Relaxed structures from a DFT study of OH on Se's site in free-standing monolayer 2H-MoSe2

They can include metastable forms and reference structures, such as a clean host or a free molecule. Learned potentials proposed many of the starting structures, and made any amorphous part.

A slab (HMo36OSe71, charge -2, net moment 1 μB), relaxed in r2SCAN+rVV10:
109
Lattice="19.822 0 0 -9.911 17.1663 0 0 0 19" pbc="T T F"
Se 0.006 1.907 7.368
Se 3.286 1.94 7.685
Se 6.606 1.91 7.712
Se 9.913 1.908 7.73
Se 13.216 1.911 7.709
Se 16.55 1.954 7.698
Se -1.674 4.739 7.686
Se 1.671 4.727 7.688
Se 4.966 4.773 7.715
Se 8.263 4.767 7.739
Se 11.56 4.766 7.737
Se 14.853 4.778 7.709
Se -3.304 7.626 7.711
Se 0.003 7.621 7.695
Se 3.306 7.624 7.712
Se 6.609 7.632 7.738
Se 9.913 7.629 7.742
Se 13.214 7.631 7.737
Se -4.955 10.489 7.732
Se -1.649 10.487 7.722
Se 1.656 10.488 7.721
Se 4.958 10.489 7.729
Se 8.256 10.488 7.737
Se 11.564 10.488 7.738
Se 6.612 13.35 7.71
Se 9.914 13.337 7.711
Se -6.609 13.351 7.712
Se -3.302 13.351 7.722
Se 0.005 13.352 7.718
Se 3.311 13.354 7.721
Se -8.288 16.206 7.682
Se -4.957 16.216 7.694
Se -1.649 16.214 7.721
Se 1.66 16.215 7.722
Se 4.972 16.22 7.697
Se 8.317 16.218 7.698
Mo 3.284 0.01 9.32
Mo 16.551 0.019 9.322
Mo 0.035 0.237 9.255
Mo 1.454 2.737 9.255
Mo -1.429 2.761 9.256
Mo -0.002 5.695 9.32
Mo 6.597 0.005 9.366
Mo 9.916 0 9.379
Mo 13.235 0.008 9.367
Mo 8.252 2.848 9.385
Mo 11.572 2.849 9.385
Mo 4.961 2.874 9.36
Mo 14.85 2.884 9.361
Mo 3.318 5.718 9.36
Mo 6.606 5.721 9.387
Mo 9.914 5.721 9.395
Mo 13.215 5.719 9.387
Mo 16.493 5.722 9.36
Mo -4.939 8.577 9.385
Mo -1.647 8.566 9.366
Mo 1.652 8.567 9.366
Mo 4.942 8.582 9.385
Mo 8.261 8.584 9.395
Mo 11.565 8.583 9.395
Mo -3.299 11.444 9.378
Mo 0.004 11.445 9.374
Mo 3.308 11.445 9.379
Mo 9.909 11.446 9.387
Mo -6.603 11.459 9.385
Mo 6.602 11.455 9.385
Mo -4.964 14.314 9.366
Mo -1.646 14.304 9.374
Mo 1.656 14.305 9.374
Mo 4.973 14.316 9.367
Mo 8.27 14.283 9.361
Mo 11.553 14.288 9.36
O 0.005 1.906 10.649
Se 3.201 1.919 10.964
Se 6.581 1.901 11.032
Se 9.913 1.9 11.038
Se 13.242 1.902 11.036
Se 16.633 1.936 10.951
Se -1.615 4.677 10.964
Se 1.612 4.664 10.96
Se 4.942 4.759 11.03
Se 8.255 4.759 11.042
Se 11.568 4.758 11.044
Se 14.878 4.764 11.035
Se -3.284 7.609 11.033
Se 0.003 7.577 11.004
Se 3.286 7.606 11.032
Se 6.598 7.629 11.042
Se 13.225 7.628 11.043
Se -4.949 10.493 11.035
Se -1.644 10.477 11.024
Se 1.651 10.477 11.025
Se 4.951 10.493 11.039
Se 8.254 10.499 11.044
Se 11.567 10.499 11.043
Se -6.613 13.378 11.032
Se -3.308 13.361 11.025
Se 0.005 13.352 11.03
Se 3.317 13.363 11.026
Se 6.617 13.376 11.035
Se 9.914 13.365 11.033
Se -4.995 16.237 11.004
Se -1.661 16.215 11.025
Se 1.67 16.215 11.025
Se 5.008 16.241 11.004
Se -8.312 16.288 10.968
Se 8.344 16.3 10.95
Se 9.913 7.629 11.05
H 0.001 1.901 11.632

A slab (HMo36OSe71, charge -2, net moment 3 μB), relaxed in r2SCAN+rVV10:
109
Lattice="19.822 0 0 -9.911 17.1663 0 0 0 19" pbc="T T F"
Se 0.023 1.922 7.608
Se 3.339 1.92 7.695
Se 16.468 1.89 7.671
Se -1.64 4.74 7.726
Se 1.682 4.793 7.695
Se 14.868 4.763 7.748
Se -3.3 7.623 7.749
Se 0.004 7.638 7.733
Se -6.611 13.358 7.749
Se 9.908 13.355 7.748
Se -8.278 16.237 7.726
Se -4.946 16.211 7.733
Se 4.923 16.193 7.731
Se 8.22 16.176 7.671
Se 6.618 1.912 7.755
Se 9.909 1.906 7.762
Se 13.204 1.905 7.752
Se 4.975 4.779 7.753
Se 8.268 4.772 7.766
Se 11.566 4.77 7.767
Se 3.313 7.636 7.755
Se 6.615 7.635 7.766
Se 9.917 7.632 7.771
Se 13.218 7.628 7.767
Se -4.958 10.489 7.764
Se -1.655 10.489 7.754
Se 1.649 10.491 7.755
Se 4.954 10.488 7.762
Se 8.262 10.492 7.766
Se 11.563 10.494 7.767
Se -3.306 13.349 7.754
Se -0.006 13.347 7.755
Se 3.289 13.34 7.75
Se 6.6 13.342 7.752
Se -1.652 16.209 7.755
Se 1.635 16.205 7.75
Mo 19.707 0.024 9.297
Mo 18.135 2.75 9.297
Mo 1.711 2.895 9.319
Mo 3.326 0.036 9.368
Mo 14.883 2.844 9.392
Mo 4.953 2.861 9.397
Mo 8.263 2.864 9.417
Mo 11.562 2.855 9.415
Mo -3.296 5.708 9.388
Mo 0.042 5.723 9.369
Mo 3.303 5.72 9.397
Mo 6.618 5.728 9.416
Mo 9.914 5.724 9.424
Mo 13.227 5.716 9.415
Mo -4.946 8.575 9.415
Mo -1.644 8.576 9.401
Mo 1.647 8.581 9.404
Mo 4.961 8.585 9.417
Mo 8.263 8.584 9.424
Mo 11.57 8.587 9.423
Mo -3.302 11.445 9.412
Mo -0.006 11.442 9.41
Mo 3.299 11.442 9.413
Mo 6.602 11.446 9.415
Mo -6.61 11.456 9.414
Mo 9.912 11.457 9.415
Mo -8.267 14.319 9.387
Mo -4.957 14.315 9.401
Mo -1.656 14.3 9.41
Mo 1.645 14.301 9.409
Mo 4.94 14.296 9.398
Mo 8.253 14.327 9.391
Mo -3.308 17.162 9.404
Mo -0.004 17.162 9.413
Mo 3.288 17.157 9.398
Mo 6.598 17.16 9.354
O 0.082 1.953 10.426
Se 3.269 1.913 11.033
Se 16.552 1.869 11.044
Se -1.607 4.661 10.98
Se 1.64 4.735 11.033
Se 0.001 7.604 11.047
Se -4.976 16.226 11.048
Se 4.96 16.215 11.035
Se -8.331 16.305 10.978
Se 8.242 16.259 11.044
Se 6.598 1.907 11.059
Se 9.911 1.902 11.07
Se 13.23 1.898 11.053
Se 14.894 4.75 11.051
Se 4.952 4.766 11.057
Se 8.261 4.768 11.075
Se 11.574 4.764 11.072
Se -3.284 7.603 11.056
Se 3.299 7.621 11.059
Se 6.608 7.631 11.075
Se 9.918 7.633 11.078
Se 13.227 7.624 11.071
Se -4.955 10.491 11.065
Se -1.653 10.48 11.062
Se 1.646 10.484 11.064
Se 4.951 10.493 11.07
Se 8.262 10.502 11.072
Se 11.565 10.504 11.071
Se -0.006 13.348 11.066
Se -6.62 13.381 11.056
Se -3.313 13.355 11.062
Se 3.298 13.35 11.064
Se 6.608 13.369 11.053
Se 9.909 13.384 11.051
Se -1.66 16.21 11.064
Se 1.649 16.208 11.064
H 0.127 1.971 11.392

A slab (HMo36OSe71, charge -2, net moment 1 μB), relaxed in r2SCAN+rVV10:
109
Lattice="19.822 0 0 -9.911 17.1663 0 0 0 19" pbc="T T F"
Se -0.046 1.933 7.372
Se 16.475 1.894 7.535
Se -1.661 4.809 7.537
Se 13.198 1.9 7.623
Se 11.553 4.768 7.648
Se 14.854 4.776 7.606
Se -3.305 7.647 7.624
Se 0.018 7.625 7.629
Se 13.21 7.638 7.649
Se -1.645 10.493 7.647
Se -4.968 16.219 7.643
Se 1.651 16.205 7.647
Se 4.966 16.199 7.628
Se 3.268 1.938 7.667
Se 6.598 1.908 7.651
Se 9.902 1.905 7.653
Se 1.682 4.684 7.676
Se 4.96 4.776 7.663
Se 8.253 4.77 7.67
Se 3.307 7.621 7.661
Se 6.602 7.635 7.68
Se 9.904 7.634 7.671
Se -4.958 10.499 7.654
Se 1.659 10.486 7.663
Se 4.957 10.49 7.676
Se 8.252 10.493 7.681
Se 11.559 10.496 7.671
Se 0.003 13.349 7.653
Se 3.31 13.347 7.663
Se 9.907 13.345 7.664
Se -6.612 13.359 7.651
Se -3.304 13.354 7.654
Se 6.616 13.354 7.661
Se -8.306 16.23 7.669
Se -1.655 16.211 7.654
Se 8.343 16.23 7.674
Mo -1.635 2.845 9.078
Mo 14.87 2.861 9.247
Mo -3.302 5.718 9.247
Mo 3.296 0.005 9.293
Mo 6.599 0 9.308
Mo 16.532 0.024 9.251
Mo 0.046 0.281 9.271
Mo 1.436 2.675 9.271
Mo 8.252 2.85 9.316
Mo 4.977 2.884 9.313
Mo 11.567 2.855 9.298
Mo -0.012 5.695 9.253
Mo 3.329 5.727 9.323
Mo 6.605 5.724 9.33
Mo 9.914 5.719 9.319
Mo 13.219 5.72 9.29
Mo -4.948 8.582 9.299
Mo -1.644 8.573 9.288
Mo 1.651 8.571 9.311
Mo 4.941 8.586 9.333
Mo 8.257 8.585 9.333
Mo 11.567 8.582 9.319
Mo -3.299 11.442 9.307
Mo 0.002 11.443 9.31
Mo 3.303 11.444 9.324
Mo 9.908 11.446 9.33
Mo -6.6 11.456 9.317
Mo 6.598 11.456 9.333
Mo -4.959 14.312 9.308
Mo -1.649 14.303 9.308
Mo 1.653 14.304 9.31
Mo 4.965 14.312 9.311
Mo 8.269 14.284 9.322
Mo 11.554 14.276 9.313
Mo 0.004 17.163 9.306
Mo 3.315 17.164 9.288
O 0.239 1.77 10.793
Se 3.258 1.915 10.945
Se 13.25 1.909 10.936
Se 16.613 1.934 10.865
Se -1.627 4.668 10.863
Se 1.604 4.656 10.902
Se 14.892 4.753 10.917
Se -3.287 7.597 10.936
Se -0.007 7.578 10.938
Se 4.995 16.244 10.937
Se -8.29 16.251 10.944
Se 8.328 16.312 10.904
Se 6.597 1.898 10.975
Se 9.92 1.903 10.962
Se 4.952 4.763 10.986
Se 8.263 4.76 10.975
Se 11.58 4.76 10.958
Se 3.284 7.618 10.988
Se 6.601 7.631 10.987
Se 9.918 7.625 10.978
Se 13.231 7.618 10.958
Se -4.947 10.485 10.963
Se -1.649 10.472 10.957
Se 1.644 10.48 10.97
Se 4.948 10.495 10.989
Se 8.255 10.496 10.987
Se 11.572 10.492 10.976
Se -6.605 13.365 10.976
Se -3.304 13.353 10.961
Se 0.001 13.35 10.966
Se 3.309 13.363 10.97
Se 6.608 13.376 10.987
Se 9.913 13.359 10.986
Se -4.978 16.226 10.961
Se -1.654 16.212 10.961
Se 1.668 16.219 10.956
H 0.679 1.516 11.628

A slab (HMo36OSe71, charge -2, net moment 1 μB), relaxed in r2SCAN+rVV10:
109
Lattice="19.822 0 0 -9.911 17.1663 0 0 0 19" pbc="T T F"
Se 0.019 1.918 7.621
Se 3.341 1.926 7.704
Se 16.473 1.889 7.689
Se -1.631 4.747 7.734
Se 1.686 4.794 7.701
Se 0.006 7.643 7.74
Se -8.275 16.244 7.735
Se -4.944 16.214 7.741
Se 4.921 16.194 7.743
Se 8.212 16.173 7.678
Se 6.62 1.914 7.764
Se 9.909 1.908 7.773
Se 13.204 1.906 7.764
Se 4.977 4.78 7.764
Se 8.269 4.774 7.776
Se 11.566 4.77 7.777
Se 14.871 4.761 7.76
Se -3.299 7.619 7.761
Se 3.315 7.637 7.765
Se 6.616 7.636 7.775
Se 9.917 7.634 7.781
Se 13.218 7.627 7.776
Se -4.958 10.49 7.773
Se -1.655 10.491 7.764
Se 1.65 10.494 7.765
Se 4.954 10.489 7.772
Se 8.262 10.494 7.776
Se 11.563 10.495 7.775
Se -0.007 13.349 7.765
Se 3.29 13.342 7.762
Se 6.597 13.341 7.762
Se -6.614 13.362 7.759
Se -3.307 13.351 7.764
Se 9.906 13.358 7.758
Se -1.651 16.212 7.765
Se 1.636 16.207 7.762
Mo 19.697 0.011 9.307
Mo 18.135 2.766 9.313
Mo 1.709 2.899 9.324
Mo 3.333 0.044 9.377
Mo 14.883 2.841 9.404
Mo 4.954 2.859 9.407
Mo 8.263 2.865 9.427
Mo 11.562 2.857 9.426
Mo -3.289 5.7 9.401
Mo 0.054 5.729 9.376
Mo 3.3 5.72 9.407
Mo 6.62 5.73 9.427
Mo 9.916 5.726 9.433
Mo 13.228 5.715 9.425
Mo -4.948 8.575 9.423
Mo -1.643 8.576 9.41
Mo 1.646 8.583 9.412
Mo 4.961 8.585 9.427
Mo 8.263 8.588 9.433
Mo 11.57 8.589 9.432
Mo -3.303 11.447 9.42
Mo -0.006 11.444 9.419
Mo 3.3 11.444 9.423
Mo 6.602 11.445 9.425
Mo -6.612 11.457 9.423
Mo 9.912 11.459 9.424
Mo -8.272 14.328 9.397
Mo -4.959 14.318 9.409
Mo -1.657 14.303 9.419
Mo 1.646 14.303 9.42
Mo 4.94 14.298 9.41
Mo 8.248 14.328 9.402
Mo -3.307 17.164 9.413
Mo -0.002 17.164 9.423
Mo 3.289 17.158 9.41
Mo 6.597 17.156 9.369
O 0.058 1.942 10.414
Se 3.268 1.918 11.04
Se 16.553 1.874 11.049
Se -1.599 4.673 10.993
Se 1.642 4.735 11.043
Se 4.956 16.213 11.049
Se -8.328 16.311 10.985
Se 6.599 1.908 11.069
Se 9.911 1.904 11.08
Se 13.228 1.9 11.065
Se 14.895 4.748 11.061
Se 4.954 4.767 11.065
Se 8.262 4.77 11.085
Se 11.575 4.766 11.082
Se -3.284 7.602 11.063
Se 0.003 7.608 11.057
Se 3.299 7.623 11.068
Se 6.609 7.633 11.085
Se 9.918 7.635 11.087
Se 13.228 7.624 11.08
Se -4.956 10.492 11.073
Se -1.654 10.481 11.07
Se 1.646 10.486 11.073
Se 4.951 10.492 11.08
Se 8.263 10.504 11.081
Se 11.565 10.506 11.08
Se -0.007 13.349 11.075
Se -6.623 13.385 11.062
Se -3.315 13.357 11.07
Se 3.298 13.351 11.075
Se 6.605 13.366 11.064
Se 9.908 13.386 11.059
Se -4.975 16.228 11.057
Se -1.66 16.212 11.074
Se 1.648 16.209 11.075
Se 8.239 16.252 11.057
H 0.076 1.957 11.379

A slab (HMo36OSe71, charge -2, net moment 1 μB), relaxed in HSE06:
109
Lattice="19.6876 0 0 -9.8438 17.05 0 0 0 19" pbc="T T F"
Se 0.022 1.907 7.643
Se 3.334 1.911 7.714
Se 16.349 1.867 7.697
Se 1.682 4.772 7.714
Se 8.152 16.066 7.697
Se 6.58 1.9 7.774
Se 9.843 1.893 7.78
Se 13.11 1.888 7.773
Se -1.611 4.707 7.755
Se 8.217 4.741 7.784
Se 11.49 4.736 7.784
Se 14.772 4.724 7.772
Se 4.948 4.75 7.773
Se -3.275 7.562 7.771
Se 0.008 7.591 7.75
Se 3.295 7.589 7.774
Se 6.574 7.587 7.784
Se 9.851 7.581 7.791
Se 13.131 7.573 7.785
Se -4.925 10.417 7.782
Se -1.643 10.416 7.775
Se 1.64 10.423 7.773
Se 4.921 10.418 7.78
Se 8.206 10.424 7.784
Se 11.484 10.426 7.785
Se 3.267 13.25 7.771
Se -6.572 13.274 7.771
Se -3.285 13.26 7.774
Se -0.008 13.256 7.774
Se 6.55 13.25 7.773
Se 9.837 13.271 7.772
Se -8.213 16.142 7.755
Se -4.906 16.102 7.75
Se -1.638 16.099 7.773
Se 1.624 16.095 7.771
Se 4.883 16.079 7.753
Mo 19.563 -0.002 9.325
Mo 17.983 2.734 9.325
Mo 1.723 2.888 9.333
Mo 3.325 0.048 9.384
Mo 4.931 2.845 9.41
Mo 8.211 2.845 9.428
Mo 11.482 2.837 9.428
Mo 14.773 2.814 9.409
Mo -3.264 5.659 9.405
Mo 0.064 5.696 9.384
Mo 3.289 5.688 9.41
Mo 6.58 5.692 9.428
Mo 9.854 5.683 9.434
Mo 13.137 5.673 9.426
Mo -4.912 8.515 9.424
Mo -1.632 8.514 9.413
Mo 1.638 8.528 9.416
Mo 4.929 8.529 9.428
Mo 8.208 8.533 9.434
Mo 11.494 8.53 9.433
Mo -6.566 11.379 9.424
Mo -3.28 11.367 9.422
Mo -0.004 11.363 9.421
Mo 3.278 11.365 9.425
Mo 6.558 11.366 9.428
Mo 9.841 11.381 9.426
Mo -8.216 14.234 9.405
Mo -4.927 14.22 9.413
Mo -1.645 14.205 9.421
Mo 1.632 14.202 9.422
Mo 4.904 14.199 9.414
Mo 8.184 14.227 9.409
Mo -3.28 17.045 9.415
Mo -0.002 17.047 9.425
Mo 3.265 17.037 9.414
Mo 6.537 17.035 9.38
O 0.053 1.924 10.397
Se 3.271 1.905 11.047
Se -1.586 4.642 10.99
Se 1.645 4.721 11.047
Se -8.257 16.196 10.99
Se 6.562 1.894 11.064
Se 9.844 1.889 11.075
Se 13.131 1.883 11.062
Se 16.419 1.853 11.06
Se 4.928 4.739 11.06
Se 8.211 4.737 11.078
Se 11.498 4.732 11.077
Se 14.793 4.713 11.056
Se -3.262 7.548 11.059
Se 0.006 7.561 11.057
Se 3.281 7.576 11.064
Se 6.568 7.583 11.078
Se 9.852 7.582 11.078
Se 13.14 7.57 11.073
Se -4.922 10.419 11.067
Se -1.642 10.407 11.064
Se 1.636 10.415 11.069
Se 4.918 10.421 11.075
Se 8.207 10.432 11.077
Se 11.486 10.435 11.073
Se -6.578 13.292 11.059
Se -3.292 13.265 11.064
Se -0.008 13.255 11.069
Se 3.273 13.257 11.07
Se 6.556 13.271 11.062
Se 9.838 13.295 11.056
Se -4.933 16.115 11.057
Se -1.646 16.1 11.069
Se 1.634 16.097 11.07
Se 4.912 16.096 11.051
Se 8.174 16.133 11.06
H 0.056 1.927 11.357

A slab (HMo36OSe71, charge +1), relaxed in rev-vdW-DF2:
109
Lattice="19.8217 0 0 -9.9108 17.1661 0 0 0 19" pbc="T T F"
Se 0 1.907 7.578
Se 3.31 1.924 7.683
Se 6.608 1.915 7.728
Se 9.91 1.913 7.737
Se 13.213 1.915 7.725
Se 16.512 1.925 7.681
Se -1.67 4.765 7.681
Se 1.67 4.764 7.682
Se 4.964 4.773 7.725
Se 8.262 4.772 7.74
Se 11.559 4.772 7.739
Se 14.857 4.773 7.723
Se -3.311 7.626 7.726
Se 0 7.631 7.709
Se 3.311 7.626 7.726
Se 6.612 7.629 7.74
Se 9.911 7.629 7.745
Se 13.209 7.63 7.739
Se -4.961 10.488 7.736
Se -1.655 10.489 7.729
Se 1.655 10.488 7.728
Se 4.96 10.487 7.736
Se 8.261 10.485 7.739
Se 11.56 10.486 7.739
Se -6.614 13.346 7.727
Se -3.307 13.35 7.729
Se 3.306 13.349 7.728
Se 6.614 13.346 7.725
Se 9.911 13.341 7.724
Se -0.001 13.351 7.73
Se -8.271 16.199 7.682
Se -4.954 16.212 7.711
Se -1.652 16.216 7.73
Se 1.651 16.216 7.728
Se 4.954 16.212 7.709
Se 8.272 16.198 7.681
Mo 0 0.046 9.311
Mo -1.612 2.838 9.311
Mo 1.612 2.838 9.311
Mo 3.278 0.015 9.356
Mo 6.597 0.006 9.395
Mo 9.911 0.003 9.404
Mo 13.225 0.006 9.393
Mo 16.544 0.014 9.354
Mo 4.938 2.862 9.392
Mo 8.254 2.864 9.41
Mo 11.567 2.864 9.409
Mo 14.883 2.862 9.39
Mo -3.297 5.707 9.39
Mo 0 5.693 9.354
Mo 3.296 5.706 9.391
Mo 6.605 5.721 9.411
Mo 9.911 5.722 9.417
Mo 13.216 5.721 9.41
Mo -1.652 8.571 9.393
Mo 1.652 8.571 9.393
Mo 4.955 8.577 9.409
Mo 8.259 8.583 9.417
Mo 11.562 8.583 9.417
Mo 14.866 8.577 9.408
Mo -3.307 11.442 9.404
Mo 0 11.439 9.401
Mo 3.306 11.442 9.403
Mo 6.612 11.446 9.408
Mo 9.911 11.445 9.41
Mo 13.209 11.447 9.409
Mo -8.269 14.319 9.391
Mo -4.966 14.311 9.395
Mo -1.656 14.307 9.401
Mo 1.655 14.307 9.4
Mo 4.966 14.311 9.393
Mo 8.269 14.319 9.39
O -0.001 1.907 10.444
Se 3.238 1.913 11.029
Se 16.582 1.912 11.027
Se -1.624 4.71 11.027
Se 1.623 4.709 11.028
Se 4.986 16.23 11.05
Se -8.296 16.265 11.028
Se 8.295 16.266 11.027
Se 6.589 1.908 11.072
Se 9.911 1.907 11.08
Se 13.233 1.908 11.07
Se 4.944 4.762 11.073
Se 8.255 4.766 11.088
Se 11.567 4.766 11.087
Se 14.878 4.761 11.071
Se -3.295 7.612 11.07
Se 0 7.594 11.05
Se 3.295 7.613 11.07
Se 6.603 7.627 11.087
Se 9.911 7.629 11.092
Se 13.218 7.627 11.087
Se -4.956 10.49 11.08
Se -1.651 10.48 11.071
Se 1.651 10.48 11.071
Se 4.955 10.49 11.079
Se 8.259 10.495 11.087
Se 11.562 10.494 11.087
Se -6.618 13.366 11.071
Se -3.312 13.357 11.072
Se 0 13.351 11.072
Se 3.312 13.357 11.07
Se 6.617 13.367 11.069
Se 9.91 13.364 11.072
Se -4.986 16.23 11.052
Se -1.661 16.217 11.072
Se 1.662 16.217 11.071
H 0.002 1.907 11.422

A slab (HMo36OSe71, net moment 1 μB), relaxed in rev-vdW-DF2:
109
Lattice="19.8217 0 0 -9.9108 17.1661 0 0 0 19" pbc="T T F"
Se 0.001 1.907 7.505
Se 3.302 1.926 7.652
Se 6.606 1.914 7.694
Se 9.911 1.912 7.704
Se 13.217 1.914 7.694
Se 16.522 1.928 7.652
Se -1.667 4.756 7.652
Se 1.666 4.755 7.653
Se 4.964 4.773 7.689
Se 8.261 4.771 7.707
Se 11.561 4.771 7.707
Se 14.857 4.774 7.688
Se -3.309 7.625 7.693
Se 0 7.629 7.676
Se 3.308 7.624 7.694
Se 6.61 7.63 7.707
Se 9.911 7.63 7.712
Se 13.211 7.63 7.707
Se -4.959 10.489 7.704
Se -1.654 10.489 7.697
Se 1.654 10.489 7.697
Se 4.959 10.488 7.704
Se 8.26 10.488 7.707
Se 11.561 10.488 7.707
Se 9.911 13.342 7.689
Se -6.614 13.35 7.694
Se -3.306 13.35 7.697
Se 0 13.352 7.698
Se 3.306 13.35 7.697
Se 6.614 13.35 7.694
Se -8.278 16.207 7.653
Se -4.955 16.213 7.676
Se -1.651 16.215 7.697
Se 1.652 16.216 7.697
Se 4.956 16.213 7.677
Se 8.276 16.206 7.652
Mo 3.282 0.014 9.321
Mo 16.541 0.014 9.321
Mo -0.002 0.093 9.272
Mo -1.571 2.816 9.27
Mo 1.574 2.813 9.271
Mo -0.001 5.696 9.321
Mo 6.596 0.004 9.361
Mo 9.911 0.002 9.372
Mo 13.226 0.004 9.361
Mo 4.94 2.869 9.354
Mo 8.254 2.861 9.376
Mo 11.568 2.861 9.375
Mo 14.882 2.87 9.353
Mo 3.303 5.704 9.354
Mo 6.604 5.72 9.377
Mo 9.911 5.722 9.383
Mo 13.217 5.721 9.376
Mo 16.518 5.704 9.353
Mo -4.953 8.578 9.375
Mo -1.649 8.571 9.361
Mo 1.649 8.571 9.361
Mo 4.953 8.578 9.376
Mo 8.258 8.583 9.383
Mo 11.563 8.584 9.383
Mo -6.61 11.449 9.375
Mo -3.306 11.443 9.371
Mo 0 11.441 9.368
Mo 3.305 11.443 9.372
Mo 6.61 11.449 9.376
Mo 9.911 11.448 9.377
Mo -4.964 14.313 9.361
Mo -1.654 14.307 9.368
Mo 1.655 14.307 9.368
Mo 4.964 14.313 9.361
Mo 8.274 14.315 9.354
Mo 11.547 14.315 9.354
O 0.001 1.903 10.501
Se 3.223 1.91 10.994
Se 6.583 1.908 11.036
Se 9.911 1.907 11.046
Se 13.24 1.908 11.036
Se 16.601 1.912 10.993
Se -1.614 4.696 10.993
Se 1.612 4.695 10.993
Se 4.942 4.761 11.04
Se 14.88 4.761 11.039
Se -3.292 7.608 11.035
Se 0 7.591 11.018
Se 3.291 7.607 11.036
Se -4.955 10.491 11.046
Se -1.651 10.48 11.038
Se 1.65 10.48 11.038
Se 4.954 10.491 11.047
Se -6.62 13.373 11.036
Se -3.312 13.358 11.038
Se 0 13.352 11.04
Se 3.312 13.358 11.038
Se 6.62 13.373 11.036
Se 9.911 13.367 11.04
Se -4.988 16.232 11.018
Se -1.661 16.217 11.038
Se 1.662 16.217 11.038
Se 4.989 16.233 11.018
Se -8.304 16.283 10.993
Se 8.302 16.282 10.995
Se 8.254 4.766 11.052
Se 11.568 4.766 11.052
Se 6.602 7.626 11.052
Se 9.911 7.63 11.056
Se 13.219 7.627 11.052
Se 8.259 10.497 11.052
Se 11.562 10.497 11.052
H 0.005 1.898 11.495

A slab (HMo36OSe71, charge -1, net moment 2 μB), relaxed in rev-vdW-DF2:
109
Lattice="19.8217 0 0 -9.9108 17.1661 0 0 0 19" pbc="T T F"
Se 0 1.907 7.519
Se 3.304 1.925 7.659
Se 6.607 1.914 7.705
Se 9.911 1.911 7.716
Se 13.215 1.913 7.705
Se 16.518 1.925 7.659
Se -1.667 4.76 7.659
Se 1.667 4.76 7.659
Se 4.965 4.774 7.699
Se 8.261 4.771 7.719
Se 11.56 4.771 7.719
Se 14.856 4.774 7.699
Se -3.309 7.626 7.705
Se 0 7.631 7.687
Se 3.309 7.626 7.705
Se 6.611 7.63 7.718
Se 9.911 7.629 7.723
Se 13.211 7.63 7.718
Se -4.958 10.489 7.715
Se -1.654 10.491 7.707
Se 1.654 10.491 7.708
Se 4.959 10.489 7.716
Se 8.261 10.487 7.719
Se 11.561 10.487 7.718
Se -6.613 13.349 7.705
Se -3.305 13.35 7.708
Se 3.305 13.35 7.708
Se 6.613 13.349 7.705
Se 9.911 13.34 7.699
Se 0 13.352 7.709
Se -8.274 16.203 7.659
Se -4.954 16.212 7.687
Se -1.651 16.215 7.708
Se 1.651 16.214 7.708
Se 4.954 16.212 7.688
Se 8.274 16.203 7.659
Mo 3.281 0.013 9.328
Mo 16.541 0.013 9.328
Mo 0.001 0.08 9.275
Mo -1.581 2.821 9.275
Mo 1.581 2.821 9.275
Mo 0 5.696 9.328
Mo 6.598 0.002 9.37
Mo 9.911 0.001 9.381
Mo 13.224 0.002 9.37
Mo 4.939 2.869 9.361
Mo 8.255 2.862 9.385
Mo 11.567 2.862 9.385
Mo 14.882 2.869 9.361
Mo 3.302 5.704 9.361
Mo 6.604 5.72 9.385
Mo 9.911 5.722 9.393
Mo 13.218 5.72 9.385
Mo 16.52 5.704 9.361
Mo -4.954 8.579 9.384
Mo -1.649 8.574 9.369
Mo 1.649 8.574 9.369
Mo 4.954 8.579 9.384
Mo 8.259 8.583 9.393
Mo 11.563 8.583 9.393
Mo -6.61 11.448 9.385
Mo -3.304 11.444 9.381
Mo 0 11.442 9.377
Mo 3.304 11.444 9.381
Mo 6.61 11.448 9.385
Mo 9.911 11.447 9.385
Mo -4.962 14.312 9.37
Mo -1.654 14.306 9.378
Mo 1.654 14.306 9.378
Mo 4.962 14.312 9.37
Mo 8.274 14.316 9.361
Mo 11.548 14.316 9.361
O 0 1.907 10.488
Se 3.221 1.911 10.998
Se 6.582 1.908 11.041
Se 13.239 1.908 11.041
Se 16.601 1.911 10.999
Se -1.613 4.696 10.999
Se 1.613 4.696 10.999
Se 4.941 4.76 11.045
Se 14.881 4.76 11.045
Se -3.291 7.608 11.041
Se 0 7.591 11.023
Se 3.291 7.607 11.041
Se -1.65 10.481 11.045
Se 1.65 10.481 11.045
Se -6.62 13.373 11.041
Se -3.311 13.358 11.045
Se 0 13.351 11.047
Se 3.311 13.358 11.046
Se 6.62 13.373 11.041
Se 9.911 13.368 11.045
Se -4.989 16.232 11.023
Se -1.661 16.216 11.045
Se 1.661 16.216 11.046
Se 4.989 16.232 11.023
Se -8.303 16.282 10.999
Se 8.303 16.282 10.999
Se 9.911 1.906 11.054
Se 8.254 4.766 11.059
Se 11.568 4.766 11.059
Se 6.602 7.626 11.059
Se 9.911 7.629 11.064
Se 13.22 7.626 11.059
Se -4.954 10.491 11.053
Se 4.954 10.491 11.053
Se 8.26 10.497 11.059
Se 11.562 10.497 11.059
H 0 1.906 11.481
